Relaxed surfaces of CuNi7La16O32 (P-1)

Miller indices refer to the conventional cell with roughly a = 10.9 Å, b = 11.2 Å, c = 6.8 Å, alpha = 90.0°, beta = 113.6°, gamma = 90.0°. A slab's termination, or an adsorbate's site, needn't be the most stable one. Unless it was free, the lattice is the bulk crystal's, which may come from another functional.

A (-111) slab (2 Cu, 32 La, 14 Ni and 64 O atoms, net moment 2 μB), relaxed in r2SCAN+U with the first 48 atoms held:
112
Lattice="10.3128 0 0 -1.6338 12.9972 0 0 0 26.9693" pbc="T T F"
O 1.347 4.142 9.625
O 5.662 10.665 9.643
La 1.046 6.439 10.513
La 5.387 12.966 10.526
La 9.194 3.311 10.575
La 3.226 9.817 10.628
O 6.972 4.809 10.695
O 0.979 11.283 10.704
Ni 5.984 3.118 10.811
Ni 8.165 6.367 10.81
Cu 0.011 9.616 10.811
Ni 2.17 12.866 10.813
O 4.997 1.426 10.928
O -0.957 7.949 10.919
La 2.774 2.924 11.048
La 7.108 9.416 10.995
La 4.948 6.267 11.096
La -1.024 12.794 11.11
O 0.308 2.094 11.998
O 4.673 8.568 11.98
O 9.512 5.197 12.132
O -1.148 10.455 12.101
O 4.821 3.958 12.151
O 3.544 11.728 12.19
O 2.463 5.783 12.281
O 6.819 12.322 12.273
O 2.839 0.57 12.362
O 7.177 7.066 12.351
O 7.348 2.451 12.462
O 1.529 9.008 12.596
La 4.855 1.633 13.441
La 7.024 4.767 13.364
La 9.167 8.161 13.424
La 1.072 11.256 13.396
O 6.973 9.625 13.541
O 2.651 3.111 13.574
Ni 8.158 11.179 13.645
Ni 1.65 1.427 13.665
Ni 3.821 4.673 13.684
Ni 5.99 7.926 13.665
O 5.006 6.227 13.788
O -0.984 12.741 13.755
La 8.758 1.222 13.888
La 0.594 4.596 13.933
La 2.812 7.691 13.905
La 4.956 11.085 13.965
O 0.137 6.844 14.733
O 6.265 0.404 14.867
O 1.79 3.611 6.91
O 6.043 10.148 6.89
O 6.456 2.706 7.048
O 5.367 6.005 7.141
O 0.528 9.17 7.055
O -0.586 12.497 7.121
La 7.533 11.646 7.687
La 0.949 1.718 7.824
La 3.231 5.114 7.753
La 5.277 8.239 7.823
Ni 8.005 1.712 7.897
O 1.15 6.46 7.907
O 5.438 12.994 7.902
O 9.307 3.162 7.999
Ni 0.265 4.681 7.979
Ni 2.049 8.186 7.951
Ni 4.572 11.194 7.997
O 3.322 9.656 8.056
La 0.943 11.103 8.146
La 6.93 4.625 8.156
La 5.024 1.519 8.303
La -0.959 8.027 8.283
O 8.769 10.236 9.041
O 9.159 5.685 9.11
O 3.15 12.19 9.11
O 4.588 3.793 9.232
O 9.505 0.558 9.382
O 3.512 7.053 9.394
O 2.455 1.058 9.51
O 6.804 7.546 9.484
O 7.184 2.229 9.572
O 1.19 8.738 9.613
O 0.442 2.326 14.891
O 4.784 8.843 14.892
O 5.161 3.492 15.014
O -0.813 10.018 15.01
O 8.468 4.006 15.08
O 2.477 10.497 15.172
O 3.018 0.741 15.275
O 7.349 7.311 15.294
O 7.136 11.882 15.332
O 2.821 5.373 15.388
La 2.603 3.024 16.178
La 6.928 9.559 16.185
La -0.92 12.911 16.315
La 5.086 6.445 16.352
O 8.635 1.4 16.454
O 2.675 7.855 16.451
Ni 5.728 12.88 16.495
Ni 9.94 2.847 16.565
O 0.576 4.57 16.571
La 8.822 5.952 16.648
Cu 1.543 6.281 16.63
La 0.726 9.302 16.645
Ni 3.938 9.366 16.559
O 4.866 11.09 16.597
La 6.699 2.847 16.669
La 2.767 12.436 16.755
O 6.668 5.083 17.328
O 1.156 1.843 17.422
O 5.481 8.391 17.435
O 0.621 11.53 17.358
O 5.851 0.954 17.579
O 0.056 7.333 17.576

A (-111) slab (2 Cu, 32 La, 14 Ni and 64 O atoms, net moment 2 μB), relaxed in r2SCAN+U with the first 34 atoms held:
112
Lattice="10.3128 0 0 -1.6338 12.9972 0 0 0 26.9693" pbc="T T F"
O 1.79 3.611 6.91
O 6.043 10.148 6.89
O 6.456 2.706 7.048
O 5.367 6.005 7.141
O 0.528 9.17 7.055
O -0.586 12.497 7.121
La 7.533 11.646 7.687
La 0.949 1.718 7.824
La 3.231 5.114 7.753
La 5.277 8.239 7.823
Ni 8.005 1.712 7.897
O 1.15 6.46 7.907
O 5.438 12.994 7.902
O 9.307 3.162 7.999
Ni 0.265 4.681 7.979
Ni 2.049 8.186 7.951
Ni 4.572 11.194 7.997
O 3.322 9.656 8.056
La 0.943 11.103 8.146
La 6.93 4.625 8.156
La 5.024 1.519 8.303
La -0.959 8.027 8.283
O 8.769 10.236 9.041
O 9.159 5.685 9.11
O 3.15 12.19 9.11
O 4.588 3.793 9.232
O 9.505 0.558 9.382
O 3.512 7.053 9.394
O 2.455 1.058 9.51
O 6.804 7.546 9.484
O 7.184 2.229 9.572
O 1.347 4.142 9.625
O 1.19 8.738 9.613
O 5.662 10.665 9.643
La 9.189 3.317 10.544
La 1.088 6.44 10.538
La 5.438 12.969 10.535
La 3.212 9.807 10.599
O 0.962 11.293 10.65
O 6.977 4.818 10.657
Ni 8.174 6.376 10.725
Ni 2.174 12.867 10.727
O 5.021 1.416 10.891
Ni 6.01 3.118 10.851
O -0.939 7.952 10.885
Cu 0.034 9.617 10.853
La 2.808 2.941 11.039
La 7.137 9.441 10.984
La 4.956 6.291 11.111
La -1.019 12.81 11.124
O 4.75 8.59 11.945
O 0.35 2.106 11.993
O 9.52 5.218 12.08
O 3.522 11.742 12.147
O 4.85 3.957 12.194
O -1.102 10.447 12.159
O 2.854 0.566 12.31
O 2.516 5.754 12.308
O 7.201 7.057 12.31
O 6.882 12.302 12.296
O 7.401 2.475 12.425
O 1.629 9.036 12.534
La 7.066 4.759 13.319
La 4.886 1.612 13.422
La 9.181 8.128 13.418
La 1.12 11.245 13.358
Ni 1.684 1.42 13.621
O 2.669 3.129 13.609
Ni 6.001 7.942 13.587
O 6.975 9.66 13.563
Ni 8.2 11.175 13.741
Ni 3.879 4.662 13.779
O 5.047 6.231 13.819
O -0.93 12.724 13.802
La 8.807 1.234 13.898
La 0.618 4.589 13.877
La 2.804 7.671 13.948
La 4.962 11.083 13.883
O 0.409 6.894 14.54
O 6.49 0.424 14.646
O 0.499 2.304 14.895
O 4.816 8.825 14.871
O 5.195 3.463 15.023
O 8.508 4.015 15.037
O -0.817 9.964 15.044
O 3.118 0.715 15.237
O 2.475 10.465 15.161
O 7.459 7.3 15.258
O 7.233 11.887 15.415
O 2.933 5.362 15.489
La 6.962 9.562 16.142
La 2.658 3.008 16.156
La -0.896 12.918 16.33
La 5.122 6.463 16.352
Ni 5.762 12.891 16.423
O 8.679 1.422 16.467
O 0.603 4.584 16.512
O 2.716 7.86 16.49
Ni 3.973 9.372 16.528
O 4.866 11.118 16.497
Ni -0.311 2.85 16.561
La 8.841 5.926 16.643
Cu 1.593 6.271 16.64
La 0.756 9.305 16.646
La 6.753 2.868 16.651
La 2.772 12.399 16.746
O 6.726 5.094 17.339
O 1.207 1.852 17.432
O 5.515 8.414 17.425
O 0.653 11.525 17.375
O 5.878 0.945 17.454
O 0.085 7.304 17.515

A (-111) slab (2 Cu, 32 La, 14 Ni and 64 O atoms, net moment 2 μB), relaxed in r2SCAN+U with the first 34 atoms held:
112
Lattice="10.3128 0 0 -1.6338 12.9972 0 0 0 26.9693" pbc="T T F"
O 5.851 0.954 6.89
O 0.056 7.333 6.894
O 1.156 1.843 7.047
O 5.481 8.391 7.034
O 6.668 5.083 7.142
O 0.621 11.53 7.111
La 2.767 12.436 7.714
La 6.699 2.847 7.8
La 8.822 5.952 7.821
Cu 1.543 6.281 7.84
La 0.726 9.302 7.824
Ni 9.94 2.847 7.904
O 0.576 4.57 7.898
Ni 3.938 9.366 7.91
O 4.866 11.09 7.872
O 8.635 1.4 8.016
O 2.675 7.855 8.018
Ni 5.728 12.88 7.974
La 5.086 6.445 8.117
La -0.92 12.911 8.154
La 2.603 3.024 8.291
La 6.928 9.559 8.284
O 2.821 5.373 9.081
O 7.136 11.882 9.137
O 3.018 0.741 9.194
O 7.349 7.311 9.175
O 2.477 10.497 9.297
O 8.468 4.006 9.389
O 5.161 3.492 9.455
O -0.813 10.018 9.46
O 6.265 0.404 9.603
O 0.442 2.326 9.578
O 4.784 8.843 9.577
O 0.137 6.844 9.736
La 8.768 1.226 10.542
La 2.807 7.683 10.518
La 4.909 11.092 10.53
La 0.563 4.606 10.553
O 5.01 6.223 10.638
Ni 3.824 4.663 10.699
Ni 8.15 11.176 10.741
O -0.981 12.728 10.668
Ni 1.627 1.425 10.841
Ni 5.965 7.936 10.848
O 2.628 3.119 10.857
O 6.939 9.648 10.902
La 4.825 1.61 11.015
La 9.134 8.137 11.043
La 7.018 4.75 11.118
La 1.065 11.236 11.09
O 1.47 8.974 11.862
O 7.301 2.439 11.979
O 2.458 5.776 12.122
O 6.814 12.316 12.145
O 2.801 0.568 12.162
O 7.148 7.063 12.158
O 4.797 3.959 12.271
O -1.167 10.467 12.332
O 3.459 11.739 12.295
O 0.263 2.083 12.434
O 9.47 5.247 12.371
O 4.627 8.556 12.442
La 4.918 6.282 13.328
La -1.067 12.806 13.332
La 2.749 2.94 13.402
La 7.07 9.445 13.459
O 4.983 1.4 13.57
Ni 5.957 3.118 13.598
O -0.991 7.954 13.589
Cu -0.026 9.632 13.623
Ni 8.123 6.377 13.75
O 6.942 4.81 13.793
O 0.919 11.295 13.829
Ni 2.123 12.866 13.757
La 9.154 3.32 13.901
La 1.039 6.463 13.882
La 3.168 9.795 13.851
La 5.386 12.977 13.893
O 1.163 4.14 14.668
O 5.431 10.631 14.654
O 7.137 2.248 14.881
O 1.127 8.761 14.862
O 2.431 1.099 14.978
O 3.481 7.076 15.014
O 6.766 7.571 14.988
O 9.47 0.565 15.059
O 4.511 3.811 15.195
O 9.058 5.699 15.447
O 8.636 10.256 15.396
O 3.042 12.205 15.465
La 4.98 1.533 16.14
La 9.294 8.04 16.154
La 6.893 4.62 16.319
Ni 0.221 4.683 16.435
O 3.259 9.646 16.438
La 0.92 11.099 16.353
Ni 4.52 11.192 16.428
Ni 7.961 1.709 16.545
O 9.265 3.152 16.468
O 1.135 6.445 16.483
Ni 1.98 8.19 16.518
O 5.425 12.974 16.488
La 0.901 1.71 16.635
La 5.221 8.234 16.623
La 3.205 5.144 16.681
La 7.508 11.675 16.796
O 5.315 6.009 17.325
O 6.425 2.69 17.419
O 0.468 9.153 17.427
O -0.627 12.501 17.368
O 1.751 3.631 17.461
O 5.995 10.163 17.495

A (-111) slab with H added as an adsorbate (2 Cu, 1 H, 32 La, 14 Ni and 64 O atoms, net moment 3 μB), relaxed in r2SCAN+U with the first 34 atoms held:
113
Lattice="10.3128 0 0 -1.6338 12.9972 0 0 0 26.9693" pbc="T T F"
O 1.79 3.611 6.91
O 6.043 10.148 6.89
O 6.456 2.706 7.048
O 5.367 6.005 7.141
O 0.528 9.17 7.055
O -0.586 12.497 7.121
La 7.533 11.646 7.687
La 0.949 1.718 7.824
La 3.231 5.114 7.753
La 5.277 8.239 7.823
Ni 8.005 1.712 7.897
O 1.15 6.46 7.907
O 5.438 12.994 7.902
O 9.307 3.162 7.999
Ni 0.265 4.681 7.979
Ni 2.049 8.186 7.951
Ni 4.572 11.194 7.997
O 3.322 9.656 8.056
La 0.943 11.103 8.146
La 6.93 4.625 8.156
La 5.024 1.519 8.303
La -0.959 8.027 8.283
O 8.769 10.236 9.041
O 9.159 5.685 9.11
O 3.15 12.19 9.11
O 4.588 3.793 9.232
O 9.505 0.558 9.382
O 3.512 7.053 9.394
O 2.455 1.058 9.51
O 6.804 7.546 9.484
O 7.184 2.229 9.572
O 1.347 4.142 9.625
O 1.19 8.738 9.613
O 5.662 10.665 9.643
La 1.082 6.44 10.544
La 5.44 12.968 10.541
La 9.189 3.329 10.552
La 3.211 9.81 10.601
O 6.988 4.817 10.659
Ni 8.169 6.385 10.716
O 0.973 11.283 10.654
Ni 2.174 12.861 10.734
Ni 6.011 3.119 10.844
Cu 0.024 9.625 10.843
O 5.026 1.407 10.897
O -0.948 7.961 10.872
La 2.808 2.938 11.04
La 7.124 9.446 10.986
La 4.959 6.306 11.113
La -1.015 12.81 11.124
O 4.762 8.624 11.929
O 0.321 2.099 12.008
O 9.542 5.247 12.1
O -1.132 10.476 12.128
O 4.849 3.959 12.162
O 3.528 11.728 12.165
O 2.836 0.551 12.307
O 2.468 5.766 12.333
O 7.189 7.075 12.289
O 6.862 12.297 12.324
O 7.406 2.481 12.431
O 1.56 8.972 12.58
La 7.064 4.782 13.316
La 4.903 1.594 13.416
La 9.162 8.144 13.384
La 1.098 11.225 13.379
Ni 1.675 1.431 13.616
O 2.689 3.098 13.574
Ni 5.99 7.937 13.599
O 6.992 9.643 13.605
Ni 3.867 4.656 13.72
O 5.023 6.235 13.764
Ni 8.199 11.179 13.76
O -0.957 12.753 13.82
La 8.823 1.247 13.885
La 0.611 4.627 13.937
La 4.981 11.051 13.898
La 2.758 7.646 14.008
O 6.53 0.41 14.648
O 0.211 6.919 14.743
O 0.531 2.372 14.919
O 4.729 8.78 14.863
O -0.715 10.023 14.932
O 5.234 3.449 15.023
O 8.52 4.096 15.036
O 3.153 0.715 15.228
O 7.357 7.239 15.192
O 2.43 10.454 15.196
O 2.922 5.307 15.358
O 7.283 11.839 15.502
La 2.722 3.009 16.114
La 6.96 9.498 16.233
La 5.113 6.404 16.305
La -0.892 12.945 16.333
O 8.738 1.431 16.449
Ni 5.799 12.869 16.423
Ni 3.912 9.332 16.541
O 4.855 11.086 16.498
Ni -0.248 2.883 16.626
La 6.813 2.861 16.633
La 8.818 6.022 16.595
O 2.525 7.883 16.58
La 0.654 9.353 16.638
O 0.511 4.69 16.679
La 2.798 12.393 16.741
Cu 1.65 6.21 16.769
O 6.789 5.11 17.301
O 5.93 0.935 17.44
O 1.28 1.866 17.434
O 5.418 8.334 17.415
O 0.671 11.507 17.369
O 8.828 8.44 17.637
H 8.605 8.43 18.574

A (-111) slab with H added as an adsorbate (2 Cu, 1 H, 32 La, 14 Ni and 64 O atoms, net moment 1 μB), relaxed in r2SCAN+U with the first 34 atoms held:
113
Lattice="10.3128 0 0 -1.6338 12.9972 0 0 0 26.9693" pbc="T T F"
O 5.851 0.954 6.89
O 0.056 7.333 6.894
O 1.156 1.843 7.047
O 5.481 8.391 7.034
O 6.668 5.083 7.142
O 0.621 11.53 7.111
La 2.767 12.436 7.714
La 6.699 2.847 7.8
La 8.822 5.952 7.821
Cu 1.543 6.281 7.84
La 0.726 9.302 7.824
Ni 9.94 2.847 7.904
O 0.576 4.57 7.898
Ni 3.938 9.366 7.91
O 4.866 11.09 7.872
O 8.635 1.4 8.016
O 2.675 7.855 8.018
Ni 5.728 12.88 7.974
La 5.086 6.445 8.117
La -0.92 12.911 8.154
La 2.603 3.024 8.291
La 6.928 9.559 8.284
O 2.821 5.373 9.081
O 7.136 11.882 9.137
O 3.018 0.741 9.194
O 7.349 7.311 9.175
O 2.477 10.497 9.297
O 8.468 4.006 9.389
O 5.161 3.492 9.455
O -0.813 10.018 9.46
O 6.265 0.404 9.603
O 0.442 2.326 9.578
O 4.784 8.843 9.577
O 0.137 6.844 9.736
La 8.775 1.22 10.541
La 2.804 7.684 10.515
La 4.904 11.091 10.53
La 0.563 4.606 10.557
O 5.014 6.219 10.636
Ni 3.827 4.661 10.697
Ni 8.148 11.177 10.74
O -0.985 12.734 10.67
Ni 1.627 1.429 10.842
Ni 5.968 7.934 10.842
O 2.629 3.12 10.853
O 6.939 9.647 10.902
La 4.811 1.607 11.015
La 9.134 8.14 11.041
La 7.024 4.747 11.128
La 1.065 11.235 11.085
O 1.46 8.967 11.855
O 7.351 2.425 12.053
O 2.462 5.78 12.124
O 7.151 7.054 12.146
O 6.82 12.307 12.136
O 2.802 0.577 12.161
O 4.806 3.944 12.259
O -1.165 10.47 12.324
O 3.435 11.739 12.272
O 0.284 2.089 12.431
O 9.461 5.235 12.384
O 4.618 8.554 12.429
La 4.907 6.293 13.308
La -1.059 12.802 13.335
La 2.731 2.934 13.419
La 7.07 9.473 13.454
O 4.997 1.38 13.573
Ni 5.933 3.128 13.62
O -0.998 7.965 13.587
Cu -0.024 9.635 13.613
Ni 8.118 6.392 13.749
Ni 2.127 12.857 13.74
O 6.925 4.83 13.809
La 3.167 9.798 13.84
O 0.925 11.294 13.805
La 7.065 0.016 13.89
La 9.148 3.277 13.894
La 1.035 6.469 13.883
O 5.41 10.654 14.602
O 1.146 4.155 14.66
O 1.127 8.767 14.858
O 9.409 0.638 14.96
O 2.442 1.101 14.998
O 6.996 2.356 15.046
O 3.492 7.06 15.006
O 6.758 7.595 14.972
O 4.46 3.768 15.206
O 8.646 10.325 15.382
O 9.026 5.753 15.481
O 3.021 12.205 15.467
La 4.989 1.475 16.085
La 9.282 8.095 16.147
La 6.974 4.614 16.254
La 0.905 11.12 16.335
O 9.245 3.213 16.408
Ni 0.216 4.712 16.428
O 3.282 9.628 16.424
Ni 4.529 11.174 16.394
O 5.402 12.956 16.423
O 1.144 6.456 16.474
Ni 1.975 8.202 16.521
Ni 8.165 1.57 16.561
La 5.227 8.207 16.623
La 0.852 1.731 16.691
La 3.211 5.136 16.671
La 7.5 11.735 16.851
O 5.375 5.951 17.295
O 0.464 9.166 17.429
O -0.586 12.503 17.36
O 1.734 3.661 17.481
O 6.017 10.144 17.465
O 6.465 2.633 17.709
H 6.619 2.557 18.653

A (-111) slab with H added as an adsorbate (2 Cu, 1 H, 32 La, 14 Ni and 64 O atoms, net moment 3 μB), relaxed in r2SCAN+U with the first 34 atoms held:
113
Lattice="10.3128 0 0 -1.6338 12.9972 0 0 0 26.9693" pbc="T T F"
O 1.79 3.611 6.91
O 6.043 10.148 6.89
O 6.456 2.706 7.048
O 5.367 6.005 7.141
O 0.528 9.17 7.055
O -0.586 12.497 7.121
La 7.533 11.646 7.687
La 0.949 1.718 7.824
La 3.231 5.114 7.753
La 5.277 8.239 7.823
Ni 8.005 1.712 7.897
O 1.15 6.46 7.907
O 5.438 12.994 7.902
O 9.307 3.162 7.999
Ni 0.265 4.681 7.979
Ni 2.049 8.186 7.951
Ni 4.572 11.194 7.997
O 3.322 9.656 8.056
La 0.943 11.103 8.146
La 6.93 4.625 8.156
La 5.024 1.519 8.303
La -0.959 8.027 8.283
O 8.769 10.236 9.041
O 9.159 5.685 9.11
O 3.15 12.19 9.11
O 4.588 3.793 9.232
O 9.505 0.558 9.382
O 3.512 7.053 9.394
O 2.455 1.058 9.51
O 6.804 7.546 9.484
O 7.184 2.229 9.572
O 1.347 4.142 9.625
O 1.19 8.738 9.613
O 5.662 10.665 9.643
La 1.085 6.437 10.535
La 9.182 3.335 10.55
La 3.207 9.814 10.589
O 0.967 11.287 10.65
La 5.437 12.96 10.551
O 6.987 4.82 10.659
Ni 8.171 6.387 10.715
Ni 2.172 12.858 10.742
Ni 6.015 3.118 10.847
Cu 0.019 9.633 10.833
O 5.021 1.407 10.915
O -0.94 7.963 10.874
La 2.809 2.942 11.042
La 7.119 9.443 10.991
La 4.966 6.303 11.11
La -1.019 12.816 11.124
O 4.778 8.661 11.929
O 0.306 2.101 12.024
O 9.533 5.25 12.106
O -1.141 10.492 12.113
O 3.529 11.729 12.144
O 4.85 3.95 12.156
O 2.822 0.535 12.327
O 2.462 5.732 12.311
O 7.196 7.085 12.281
O 6.847 12.283 12.345
O 7.403 2.489 12.433
O 1.557 8.975 12.574
La 7.076 4.81 13.337
La 4.906 1.603 13.423
La 9.2 8.136 13.367
La 1.093 11.219 13.395
Ni 1.659 1.425 13.631
O 2.705 3.071 13.582
Ni 5.994 7.93 13.593
O 7.027 9.618 13.644
Ni 3.861 4.652 13.696
O 4.999 6.242 13.709
Ni 8.209 11.157 13.75
La 8.81 1.291 13.885
La 0.615 4.63 13.936
La 4.941 10.982 13.865
O -1.02 12.772 13.88
La 2.749 7.634 13.99
O 6.547 0.408 14.656
O 0.267 6.905 14.696
O 4.714 8.753 14.833
O 0.541 2.375 14.944
O -0.632 10.047 14.867
O 5.251 3.498 15.013
O 8.524 4.054 15.044
O 7.316 7.122 15.157
O 2.542 10.527 15.161
O 3.122 0.72 15.273
O 2.921 5.298 15.324
O 7.301 11.768 15.603
H 6.398 11.45 15.941
La 2.719 3.034 16.135
La 5.071 6.385 16.277
La 7.157 9.237 16.309
La 0.781 0 16.388
Ni 7.308 0.094 16.516
O 8.71 1.465 16.483
Ni 3.982 9.363 16.513
O 4.991 11.161 16.47
Ni -0.268 2.919 16.622
O 2.565 7.906 16.559
La 6.799 2.981 16.653
O 0.551 4.7 16.681
La 8.857 6.057 16.672
La 0.633 9.313 16.672
La 2.77 12.388 16.735
Cu 1.679 6.235 16.759
O 6.747 5.153 17.34
O 8.98 8.294 17.305
O 5.822 1.046 17.434
O 5.422 8.312 17.387
O 0.676 11.549 17.362
O 1.268 1.91 17.465

A (-111) slab with H added as an adsorbate (2 Cu, 1 H, 32 La, 14 Ni and 64 O atoms, net moment 1 μB), relaxed in r2SCAN+U with the first 34 atoms held:
113
Lattice="10.3128 0 0 -1.6338 12.9972 0 0 0 26.9693" pbc="T T F"
O 1.79 3.611 6.91
O 6.043 10.148 6.89
O 6.456 2.706 7.048
O 5.367 6.005 7.141
O 0.528 9.17 7.055
O -0.586 12.497 7.121
La 7.533 11.646 7.687
La 0.949 1.718 7.824
La 3.231 5.114 7.753
La 5.277 8.239 7.823
Ni 8.005 1.712 7.897
O 1.15 6.46 7.907
O 5.438 12.994 7.902
O 9.307 3.162 7.999
Ni 0.265 4.681 7.979
Ni 2.049 8.186 7.951
Ni 4.572 11.194 7.997
O 3.322 9.656 8.056
La 0.943 11.103 8.146
La 6.93 4.625 8.156
La 5.024 1.519 8.303
La -0.959 8.027 8.283
O 8.769 10.236 9.041
O 9.159 5.685 9.11
O 3.15 12.19 9.11
O 4.588 3.793 9.232
O 9.505 0.558 9.382
O 3.512 7.053 9.394
O 2.455 1.058 9.51
O 6.804 7.546 9.484
O 7.184 2.229 9.572
O 1.347 4.142 9.625
O 1.19 8.738 9.613
O 5.662 10.665 9.643
La 9.192 3.318 10.542
La 1.09 6.442 10.543
La 5.439 12.967 10.541
La 3.206 9.81 10.599
O 0.962 11.292 10.649
O 6.978 4.82 10.66
Ni 8.172 6.381 10.723
Ni 2.171 12.869 10.724
Ni 6.007 3.12 10.847
Cu 0.033 9.616 10.85
O 5.023 1.415 10.893
O -0.94 7.954 10.878
La 2.81 2.938 11.041
La 7.148 9.443 10.988
La 4.951 6.291 11.123
La -1.022 12.811 11.116
O 0.358 2.109 11.988
O 4.692 8.591 12.022
O 9.521 5.218 12.086
O 3.516 11.735 12.14
O 4.846 3.963 12.184
O -1.11 10.44 12.153
O 2.857 0.571 12.307
O 2.537 5.771 12.318
O 7.201 7.078 12.3
O 6.909 12.304 12.273
O 7.408 2.476 12.417
O 1.587 9.018 12.531
La 7.081 4.75 13.305
La 4.885 1.595 13.428
La 9.215 8.138 13.429
La 1.113 11.255 13.351
Ni 1.68 1.421 13.614
O 2.67 3.127 13.611
Ni 6.03 7.932 13.608
O 6.958 9.681 13.562
Ni 8.19 11.189 13.716
Ni 3.887 4.652 13.781
O 5.072 6.211 13.834
O -0.93 12.724 13.785
La 8.805 1.227 13.889
La 0.626 4.588 13.886
La 2.817 7.71 13.936
La 4.911 11.044 13.91
O 0.45 6.894 14.526
O 6.508 0.398 14.603
O 0.494 2.3 14.891
O 5.21 3.455 15.005
O 8.503 4.037 15.037
O 4.956 8.723 15.041
O -0.846 9.955 15.075
O 2.533 10.446 15.053
O 3.114 0.692 15.244
O 7.507 7.342 15.27
O 7.248 11.893 15.414
O 2.968 5.327 15.519
La 6.983 9.612 16.081
La 2.663 2.968 16.162
La 5.052 6.479 16.284
La -0.886 12.908 16.316
O 2.746 7.819 16.45
Ni 5.755 12.913 16.4
O 8.651 1.447 16.457
O 0.597 4.583 16.501
O 4.897 11.13 16.453
Ni -0.313 2.848 16.559
La 8.836 5.939 16.642
Cu 1.599 6.254 16.642
Ni 3.783 9.508 16.577
La 6.741 2.896 16.654
La 0.82 9.296 16.697
La 2.786 12.333 16.801
O 6.663 5.154 17.309
O 5.852 0.969 17.424
O 1.195 1.853 17.435
O 0.611 11.531 17.361
O 0.092 7.294 17.523
O 5.504 8.47 17.72
H 5.382 8.597 18.664

A (-111) slab with H added as an adsorbate (2 Cu, 1 H, 32 La, 14 Ni and 64 O atoms, net moment 1 μB), relaxed in r2SCAN+U with the first 34 atoms held:
113
Lattice="10.3128 0 0 -1.6338 12.9972 0 0 0 26.9693" pbc="T T F"
O 5.851 0.954 6.89
O 0.056 7.333 6.894
O 1.156 1.843 7.047
O 5.481 8.391 7.034
O 6.668 5.083 7.142
O 0.621 11.53 7.111
La 2.767 12.436 7.714
La 6.699 2.847 7.8
La 8.822 5.952 7.821
Cu 1.543 6.281 7.84
La 0.726 9.302 7.824
Ni 9.94 2.847 7.904
O 0.576 4.57 7.898
Ni 3.938 9.366 7.91
O 4.866 11.09 7.872
O 8.635 1.4 8.016
O 2.675 7.855 8.018
Ni 5.728 12.88 7.974
La 5.086 6.445 8.117
La -0.92 12.911 8.154
La 2.603 3.024 8.291
La 6.928 9.559 8.284
O 2.821 5.373 9.081
O 7.136 11.882 9.137
O 3.018 0.741 9.194
O 7.349 7.311 9.175
O 2.477 10.497 9.297
O 8.468 4.006 9.389
O 5.161 3.492 9.455
O -0.813 10.018 9.46
O 6.265 0.404 9.603
O 0.442 2.326 9.578
O 4.784 8.843 9.577
O 0.137 6.844 9.736
La 8.765 1.227 10.538
La 2.813 7.677 10.517
La 4.913 11.092 10.536
La 0.561 4.605 10.552
O 5.005 6.228 10.64
Ni 3.821 4.665 10.7
Ni 8.15 11.175 10.742
O -0.973 12.723 10.665
Ni 1.632 1.422 10.834
Ni 5.965 7.939 10.847
O 2.629 3.117 10.858
O 6.94 9.648 10.9
La 4.826 1.613 11.014
La 9.123 8.133 11.042
La 7.016 4.749 11.111
La 1.072 11.231 11.1
O 1.513 8.955 11.93
O 7.291 2.435 11.969
O 2.81 0.559 12.15
O 2.462 5.771 12.11
O 6.813 12.322 12.138
O 7.15 7.066 12.153
O 4.796 3.961 12.268
O -1.164 10.458 12.328
O 3.457 11.728 12.31
O 0.257 2.08 12.421
O 9.461 5.251 12.355
O 4.652 8.562 12.447
La 4.928 6.278 13.335
La -1.069 12.818 13.311
La 2.753 2.961 13.401
La 7.054 9.425 13.477
O 4.98 1.408 13.577
Ni 5.963 3.118 13.589
O -0.981 7.934 13.593
Cu -0.048 9.644 13.64
Ni 8.127 6.364 13.73
O 6.951 4.803 13.766
La 3.166 9.753 13.849
O 0.913 11.311 13.838
Ni 2.122 12.878 13.758
La 9.158 3.327 13.888
La 1.074 6.491 13.873
La 5.387 12.978 13.892
O 1.143 4.16 14.615
O 5.427 10.643 14.652
O 7.146 2.25 14.874
O 3.426 7.125 14.927
O 2.417 1.109 14.955
O 6.759 7.553 14.994
O 0.989 8.867 15.023
O 9.483 0.529 15.058
O 4.523 3.856 15.199
O 9.036 5.687 15.447
O 8.593 10.167 15.449
O 3.011 12.245 15.505
La 4.984 1.575 16.143
La -0.998 7.972 16.107
La 6.886 4.633 16.301
La 1.006 11.082 16.294
Ni 0.238 4.658 16.399
O 1.1 6.431 16.411
O 3.248 9.69 16.382
Ni 4.52 11.213 16.426
Ni 7.971 1.707 16.539
O 9.303 3.121 16.452
Ni 2.201 8.042 16.535
O 5.434 12.98 16.481
La 0.919 1.676 16.634
La 3.202 5.214 16.735
La 5.182 8.248 16.682
La 7.516 11.655 16.791
O 5.368 6.004 17.326
O -0.564 12.436 17.339
O 6.444 2.692 17.422
O 1.786 3.611 17.422
O 5.968 10.194 17.527
O 0.531 9.079 17.726
H 0.701 8.983 18.665
